Relaxed structures: amorphous In67Si21Zn12 oxide

A learned potential made each cell by melting and quenching, and DFT then relaxed it at 0 K.

A cell of the glass, with its volume free (In26O60Si8Zn5), relaxed in r2SCAN+rVV10:
99
Lattice="10.8617 0 0 0 10.8617 0 0 0 10.8617" pbc="T T T"
O 9.017 1.076 0.222
O 3.613 10.438 0.203
In 0.333 5.484 0.34
O 7.947 7.25 0.255
O 1.383 1.885 0.494
In 3.912 6.179 0.478
O 0.436 9.892 0.454
O 5.662 1.47 0.697
In 7.629 2.478 0.711
O 2.531 4.515 0.661
O 5.397 8.137 0.709
O 7.58 9.731 0.798
Zn 1.928 0.115 0.955
O 2.767 7.929 1.134
Si 6.987 8.252 1.101
O 10.507 3.722 1.378
O 7.806 4.401 1.532
In 9.456 10.432 1.611
Si 0.547 2.448 1.771
In 4.209 9.337 2.039
O 4.865 5.499 2.201
Si 5.492 1.422 2.327
O 0.713 6.136 2.316
O 10.699 1.181 2.508
In 3.347 4.064 2.574
O 10.146 8.711 2.575
O 7.005 7.771 2.709
In 1.286 8.174 2.721
O 2.328 10.276 2.74
O 6.836 2.203 2.785
O 4.131 2.125 2.913
O 5.524 10.757 2.944
O 1.532 2.994 3.008
O 8.666 0.294 3.446
In 7.757 3.993 3.516
In 0.009 4.614 3.543
In 8.854 7.624 3.673
O 9.514 2.977 3.943
O 4.102 8.257 3.904
In 5.386 6.454 3.967
In 2.324 0.966 4.195
Si 9.723 1.347 4.195
O 9.118 5.69 4.281
O 3.665 5.01 4.509
In 6.977 10.762 4.671
O 6.318 4.622 4.762
O 1.172 7.712 4.79
O 0.343 1.086 4.963
O 8.368 9.029 5.131
Si 3.993 9.062 5.36
O 6.183 1.628 5.499
In 4.825 3.223 5.463
O 0.724 4.724 5.52
O 2.758 10.14 5.51
O 3.008 2.335 5.553
In 2.358 6.162 5.599
O 8.856 1.193 5.706
O 5.442 9.684 5.745
O 6.183 7.052 5.83
Zn 9.993 5.606 6.259
O 3.514 7.92 6.459
Zn 1.8 3.382 6.589
Si 9.036 8.959 6.612
In 1.419 8.801 6.677
In 6.957 5.431 6.821
O 10.444 9.816 6.755
In 10.595 1.093 7.012
O 8.716 4.321 7.036
O 9.399 7.396 6.983
In 7.403 2.139 7.112
O 5.857 3.697 7.274
O 2.911 4.915 7.383
O 1.16 6.81 7.456
In 6.028 8.426 7.461
O 7.869 9.551 7.587
O 1.095 2.281 7.994
O 9.148 1.739 8.354
Si 2.078 5.873 8.426
O 7.067 6.768 8.491
O 6.601 0.899 8.672
O 4.838 9.47 8.779
Zn 9.152 3.653 8.888
O 1.47 9.364 8.899
Zn 5.302 3.62 9.142
O 3.92 2.301 9.24
In 9.044 7.201 9.161
O 1.157 4.841 9.306
In 8.281 0.021 9.432
O 3.042 6.747 9.4
O 9.639 9.287 9.409
In 4.909 0.562 9.732
In 2.105 3.009 9.747
O 7.294 3.43 9.724
O 9.391 5.258 9.932
In 3.275 8.74 9.858
Si 0.274 9.001 9.985
O 5.249 5.206 10.171
O 0.185 7.402 10.243
In 7.218 5.368 10.653

A cell of the glass, with its volume free (In26O60Si8Zn5), relaxed in r2SCAN+rVV10:
99
Lattice="10.8388 0 0 0 10.8388 0 0 0 10.8388" pbc="T T T"
O 8.377 5.087 0.075
Si 7.33 6.292 0.061
O 2.828 2.335 0.517
O 3.513 10.335 0.46
Si 5.093 10.822 0.513
In 4.877 2.919 0.595
O 6.076 9.533 0.581
Zn 4.453 6.091 0.684
In 1.61 4.001 0.857
In 8.552 2.881 1.285
O 1.092 8.675 1.314
In 10.363 10.188 1.511
O 6.531 3.437 1.635
O 6.749 6.452 1.624
O 3.845 7.65 1.708
O 8.777 0.832 1.838
O 5.036 0.983 1.844
O 3.728 4.669 1.782
O 10.688 3.46 1.938
In 2.826 0.842 2.045
O 0.922 5.595 2.206
O 0.869 0.606 2.441
In 5.857 8.15 2.356
In 1.89 7.41 2.797
Si 10.253 4.92 2.854
O 9.493 6.435 2.927
O 9.089 9.102 2.908
O 8.696 4.17 2.974
O 2.485 2.892 3.144
Si 3.514 4.12 3.33
In 6.739 4.798 3.292
In 7.973 0.047 3.573
O 6.206 9.638 3.642
In 0.564 2.229 3.713
Si 9.625 7.803 3.738
Zn 5.233 1.657 3.788
O 4.938 3.634 3.914
O 3.659 0.471 4.093
O 0.334 8.02 4.121
O 5.866 6.612 4.173
O 2.883 5.254 4.345
O 10.731 4.416 4.404
O 3.033 8.165 4.471
O 6.906 1.478 4.575
O 9.67 1.655 4.605
Zn 4.531 9.637 4.632
O 8.787 7.683 5.176
O 7.449 4.456 5.401
In 4.098 6.592 5.408
O 1.058 10.582 5.487
In 9.215 3.42 5.714
O 8.41 10.187 5.724
O 1.522 2.492 5.757
In 1.383 4.677 5.873
Zn 6.746 7.11 5.893
In 1.296 8.562 5.917
In 2.827 0.825 6.02
O 5.155 8.56 6.206
In 10.225 0.536 6.322
O 1.114 6.631 6.55
Si 8.729 8.753 6.461
In 6.903 0.889 6.574
O 4.852 0.532 6.776
O 5.561 5.541 6.802
Si 6.719 4.345 6.884
O 8.721 1.832 7.14
O 6.026 2.905 7.111
O 2.838 9.576 7.094
O 10.576 4.006 7.26
O 10.13 9.007 7.251
O 7.598 8.066 7.387
O 3.567 7.092 7.485
Si 4.125 8.655 7.492
O 2.617 4.502 7.653
O 7.803 4.763 7.962
O 2.704 1.324 8.207
O 0.162 0.89 8.3
In 1.256 2.814 8.259
In 4.695 1.88 8.428
O 7.429 10.686 8.438
In 4.416 5.462 8.639
In 1.491 6.147 8.593
Zn 1.678 10.513 8.622
O 4.701 8.948 8.966
O 10.39 6.43 9.142
In 9.036 0.909 9.195
In 9.471 4.527 9.175
O 1.387 8.731 9.239
In 6.74 8.986 9.344
In 10.089 8.356 9.442
O 4.668 3.648 9.527
O 0.819 4.17 9.796
O 5.849 6.209 10.126
O 2.979 6.364 10.133
O 5.477 1.055 10.194
O 9.134 2.651 10.158
O 8.023 7.673 10.308
O 9.695 10.104 10.378
In 2.731 8.448 10.798

A cell of the glass, with its volume free (In26O59Si8Zn4), relaxed in r2SCAN+rVV10:
97
Lattice="10.7828 0 0 0 10.7828 0 0 0 10.7828" pbc="T T T"
In 9.045 1.399 0.13
Zn 3.095 1.199 0.247
O 3.123 5.382 0.221
O 2.474 10.11 0.336
O 5.968 5.008 0.426
In 1.602 3.77 0.545
O 5.155 7.91 0.58
In 6.63 9.36 0.765
O 10.295 2.722 1.053
O 8.583 5.932 1.105
O 0.216 0.071 1.467
In 6.046 3.137 1.468
In 4.695 6.206 1.632
Si 1.539 9.868 1.655
O 2.242 2.181 1.807
O 7.582 0.295 1.899
O 0.69 5.051 1.942
O 8.315 8.448 1.983
O 0.803 8.453 2.025
In 9.545 4.345 2.162
O 5.184 1.4 2.413
Si 8.141 6.892 2.362
Zn 9.715 9.633 2.389
Zn 0.404 1.667 2.703
O 7.638 3.571 2.844
In 1.52 6.643 2.786
O 6.59 6.635 2.831
Si 6.326 0.348 2.947
O 4.822 4.411 2.906
O 5.667 9.652 2.934
O 2.545 10.229 2.93
O 3.47 7.176 2.998
In 3.332 1.407 3.432
O 9.009 6.191 3.602
O 10.197 3.123 3.832
O 9.95 0.116 3.853
In 3.979 8.923 3.972
O 2.51 4.659 4.275
In 6.905 5.169 4.283
O 6.775 0.894 4.412
In 8.456 2.163 4.381
Si 4.072 4.304 4.364
O 1.542 1.718 4.514
O 0.829 6.702 4.767
O 4.244 2.762 4.878
In 0.968 3.659 5.209
O 8.978 8.863 5.197
O 3.921 0.132 5.299
O 5.009 5.236 5.337
Si 9.757 10.314 5.358
O 7.252 3.496 5.509
O 5.261 8.152 5.613
O 2.577 8.56 5.633
In 9.684 6.573 5.707
O 8.937 0.817 6.006
In 5.509 1.584 6.086
O 7.627 6.39 6.125
Si 1.684 7.279 6.051
In 1.938 0.608 6.208
In 7.174 8.616 6.246
O 0.261 10.164 6.34
O 10.314 4.571 6.419
O 2.634 6.249 6.889
In 4.738 6.465 7.004
In 4.258 9.582 7.001
O 6.236 10.503 7.018
O 1.57 2.61 7.144
O 0.394 7.49 7.072
In 7.29 4.326 7.361
O 4.061 1.78 7.848
O 6.727 2.245 7.785
O 8.514 9.208 7.803
In 8.128 0.629 7.886
O 2.511 10.334 7.937
Si 2.776 2.708 8.301
In 10.352 3.598 8.337
O 4.794 8.095 8.311
In 0.857 9.142 8.35
O 3.312 4.247 8.39
O 5.87 5.389 8.446
O 8.646 4.79 8.791
O 9.637 1.721 8.857
In 2.11 5.931 9.06
O 2.135 7.888 9.449
Si 8.702 9.013 9.416
In 5.671 1.522 9.49
O 2.063 2.254 9.694
O 0.625 4.699 9.67
O 10.245 8.924 9.788
Zn 4.595 4.472 9.882
O 7.662 7.941 10.023
O 8.103 10.456 10.022
In 7.453 5.881 10.07
In 3.856 8.84 10.074
O 5.198 10.484 10.323
O 7.233 2.363 10.686
O 4.497 2.651 10.772

A cell of the glass, with its volume free (In26O60Si8Zn5), relaxed in r2SCAN+rVV10:
99
Lattice="10.8023 0 0 0 10.8023 0 0 0 10.8023" pbc="T T T"
O 3.299 3.768 0.047
O 1.223 1.901 0.222
O 4.196 0.655 0.352
O 9.446 2.69 0.549
O 0.297 6.945 0.636
Zn 9.227 6.716 0.904
O 1.808 9.751 0.932
O 6.936 1.069 1.004
O 5.77 4.268 1.228
Si 4.129 4.134 1.34
In 8.132 9.972 1.401
O 8.204 5.122 1.54
O 3.585 5.578 1.908
O 6.261 6.824 1.99
In 5.053 0.939 2.22
In 1.806 2.574 2.155
Si 6.703 5.252 2.167
O 0.536 4.169 2.349
O 9.022 8.173 2.253
O 3.83 2.925 2.42
In 9.357 3.686 2.412
Si 1.829 10.252 2.454
O 0.876 0.768 2.665
O 6.653 10.077 2.973
O 3.319 10.64 3.072
Si 3.234 6.299 3.328
In 10.599 7.65 3.511
O 3.887 7.772 3.518
O 1.27 9.145 3.502
O 1.624 6.462 3.607
O 6.04 1.989 3.66
O 6.738 4.683 3.664
In 5.937 8.302 3.745
O 9.163 2.226 3.761
In 7.644 0.835 4.184
O 9.68 5.63 4.182
O 1.585 2.781 4.446
In 0.802 4.706 4.415
O 3.722 5.219 4.487
O 9.486 10.458 4.476
In 0.058 1.261 4.594
In 2.889 9.36 4.903
In 5.402 3.499 5.002
O 6.232 6.798 5.124
In 7.924 5.589 5.285
O 4.942 9.41 5.505
O 10.356 8.186 5.592
O 7.818 8.919 5.665
O 1.638 0.261 5.822
Si 9.322 9.455 5.784
Zn 2.652 2.036 5.878
O 4.481 1.89 5.961
O 7.298 0.953 6.198
O 7.24 3.83 6.203
O 1.262 5.312 6.374
In 3.261 5.984 6.403
O 2.349 8.012 6.412
O 10.288 2.439 6.455
In 5.447 0.255 6.746
In 6.267 8.03 6.795
O 4.553 4.418 7.007
Zn 0.444 7.279 7.148
O 9.694 10.399 7.105
In 8.394 2.194 7.405
O 7.501 6.362 7.511
In 0.664 0.745 7.67
In 0.322 3.965 7.716
O 4.473 7.201 7.711
O 2.017 2.569 7.752
O 9.99 5.74 7.959
In 6.386 4.477 8.093
O 6.48 9.532 8.15
In 2.935 8.922 8.312
O 4.08 10.685 8.333
O 9.399 8.119 8.386
Si 8.771 6.634 8.553
In 3.62 3.328 8.837
O 8.161 3.73 8.886
O 2.889 5.479 8.907
O 1.348 7.598 8.93
In 8.46 9.906 8.863
O 7.54 0.957 9.04
O 10.262 1.838 9.004
O 1.461 10.286 9.098
O 5.561 2.708 9.164
Si 4.135 6.484 9.175
O 5.483 5.702 9.651
In 5.656 0.098 9.818
O 0.435 4.114 9.826
Zn 1.256 5.877 10.14
O 8.132 6.608 10.065
O 4.04 7.782 10.146
Si 10.739 2.631 10.346
In 0.423 8.797 10.424
Zn 2.434 0.43 10.503
In 7.448 2.557 10.46
O 9.545 9.981 10.674
In 6.185 7.384 10.755
O 6.74 9.306 10.794

A cell of the glass, with its volume free (In26O61Si9Zn4), relaxed in r2SCAN+rVV10:
100
Lattice="10.9068 0 0 0 10.9068 0 0 0 10.9068" pbc="T T T"
In 2.441 4.14 0.005
O 9.92 6.657 0.014
O 10.317 10.42 0.133
In 3.794 0.24 0.208
In 7.844 5.866 0.304
O 5.504 8.011 0.444
O 7.116 10.162 0.425
In 0.943 0.886 0.531
O 6.058 4.686 0.6
In 8.784 0.693 0.813
O 10.293 2.138 0.885
O 2.482 2.3 0.994
O 8.008 7.796 1.148
Si 6.752 8.774 1.177
O 0.852 4.887 1.273
O 5.123 1.337 1.366
O 3.621 5.356 1.417
O 2.329 10.484 1.71
Zn 10.193 3.799 1.833
O 0.521 8.504 1.778
Si 5.147 5.04 1.916
O 8.868 5.304 2.285
In 10.06 7.067 2.29
O 2.936 7.842 2.496
Si 1.85 9.092 2.451
O 7.883 0.858 2.582
Zn 3.427 2.515 2.603
O 6.124 9.219 2.622
In 2.064 5.647 2.816
O 5.88 6.253 2.763
O 4.971 3.746 2.863
In 5.896 0.355 3.056
In 4.743 7.946 3.54
O 10.44 2.759 3.589
O 8.951 8.151 3.642
O 2.102 3.719 3.812
O 4.207 1.467 4.036
In 7.598 5.342 3.999
O 0.586 6.443 4.001
O 1.749 9.531 4.068
In 8.803 1.553 4.292
O 7.604 3.29 4.269
Si 0.835 2.988 4.539
In 5.589 3.014 4.753
O 4.487 9.621 4.794
O 6.713 0.868 4.909
O 3.694 6.649 4.923
O 9.614 10.557 4.94
In 2.865 0.204 5.02
Si 9.372 8.911 4.967
O 1.258 1.558 5.205
O 5.778 5.025 5.252
In 1.781 7.83 5.364
O 8.423 6.019 5.711
O 10.65 8.263 5.805
O 0.253 3.824 5.867
In 10.427 5.929 6.02
Si 4.828 6.076 6.004
O 8.195 8.844 6.149
Si 6.762 1.135 6.504
O 5.752 7.332 6.484
O 1.497 6.179 6.712
O 8.354 1.419 6.788
O 5.594 2.267 6.776
In 4.836 9.266 6.85
O 3.414 0.135 7.081
Zn 2.313 4.538 7.145
O 2.818 8.499 7.161
In 9.259 10.39 7.19
In 0.274 2.203 7.305
O 4.172 5.281 7.273
O 6.405 10.678 7.278
In 7.851 7.211 7.479
O 2.23 2.774 7.607
O 0.167 0.223 7.741
O 9.772 6.403 8.009
In 3.95 1.877 8.237
In 1.925 10.123 8.411
O 9.727 3.231 8.471
In 2.122 7.003 8.584
O 5.572 8.81 8.837
O 8.538 9.243 8.828
O 6.828 3.401 9.084
In 5.411 5.084 9.072
O 0.864 8.499 9.14
O 7.05 6.32 9.231
O 1.522 5.069 9.268
In 6.84 10.511 9.314
Si 8.368 2.983 9.411
In 10.367 5.144 9.512
O 5.191 0.913 9.618
O 3.984 6.743 9.592
O 2.246 0.79 9.744
O 4.147 3.537 9.744
O 8.167 1.399 9.83
Si 4.618 8.19 10
In 10.028 8.586 10.205
O 3.429 9.263 10.212
O 8.834 4.065 10.604
Zn 5.689 2.579 10.739

A cell of the glass, with its volume free (In26O60Si8Zn5), relaxed in r2SCAN+rVV10:
99
Lattice="10.8158 0 0 0 10.8158 0 0 0 10.8158" pbc="T T T"
O 10.608 2.439 0.092
Si 9.927 9.123 0.149
O 2.313 3.022 0.184
O 5.575 4.668 0.204
O 2.656 6.203 0.189
Si 0.844 3.661 0.405
O 8.13 5.35 0.435
O 6.15 7.084 0.449
In 9.004 1.358 1.044
Si 6.642 5.622 1.023
Zn 6.392 9.891 1.008
In 3.249 1.461 1.631
O 5.114 2.541 1.673
O 1.33 0.593 1.796
O 2.875 8.658 1.769
O 9.955 9.286 1.771
O 0.612 4.177 1.933
O 4.768 10.785 1.927
O 7.654 0.292 2.223
In 2.76 6.589 2.243
O 6.445 5.468 2.624
O 6.474 8.669 2.707
O 9.518 2.307 2.784
O 3.319 4.725 2.839
In 1.037 9.577 2.828
Si 10.339 3.674 3.037
Zn 5.095 4.069 2.951
In 6.036 1.311 3.126
In 4.411 9.208 3.197
In 8.457 9.344 3.241
O 1.043 7.408 3.253
O 9.331 4.878 3.351
O 3.273 2.032 3.811
O 4.11 7.246 3.927
In 6.319 7.001 4.14
O 10.143 10.29 4.125
O 6.255 3.064 4.278
O 0.422 3.198 4.329
O 8.439 7.571 4.31
In 2.364 3.896 4.439
In 10.27 6.551 4.381
O 2.629 9.651 4.42
O 5.421 10.668 4.514
Zn 7.979 4.231 4.681
In 10.372 1.344 4.765
In 2.243 7.597 5.174
In 3.447 0.629 5.335
O 1.325 5.587 5.343
O 8.735 2.431 5.542
O 6.598 5.408 5.593
O 0.239 8.153 5.748
O 9.337 5.464 5.929
O 6.274 8.331 5.924
O 1.286 1.026 5.975
O 3.724 4.225 6.016
In 6.516 10.559 6.239
In 5.626 3.433 6.374
O 5.046 1.371 6.61
In 7.848 6.673 6.84
O 3.35 6.867 6.801
Si 8.514 2.389 7.164
Si 3.286 5.269 7.22
In 10.797 5.098 7.315
Si 10.62 8.443 7.287
O 3.007 10.457 7.315
Si 1.478 0.274 7.411
O 8.194 0.731 7.366
In 4.984 8.058 7.587
O 9.015 8.431 7.6
O 7.219 3.226 7.652
O 0.386 9.926 7.72
O 9.811 3.016 7.935
O 1.937 4.603 7.924
O 0.582 7.19 8.052
O 5.955 9.902 8.108
O 4.443 5.092 8.317
O 9.005 5.684 8.541
O 6.499 6.925 8.466
O 1.448 1.403 8.584
In 4.451 0.428 8.782
O 4.443 2.471 9.037
Zn 2.634 3.069 9.012
In 7.79 10.535 9.161
O 3.881 8.162 9.362
In 9.07 4.018 9.759
In 8.012 7.076 9.88
In 4.566 6.273 10.012
In 0.979 6.896 10.05
O 0.313 4.8 10.182
O 6.179 0.437 10.321
O 9.729 10.771 10.366
O 3.146 0.241 10.463
In 1.02 0.575 10.47
O 7.913 2.507 10.521
In 5.851 2.634 10.513
O 9.914 7.496 10.638
O 8.077 9.079 10.646
O 0.82 9.189 10.558
Zn 3.062 9.151 10.767
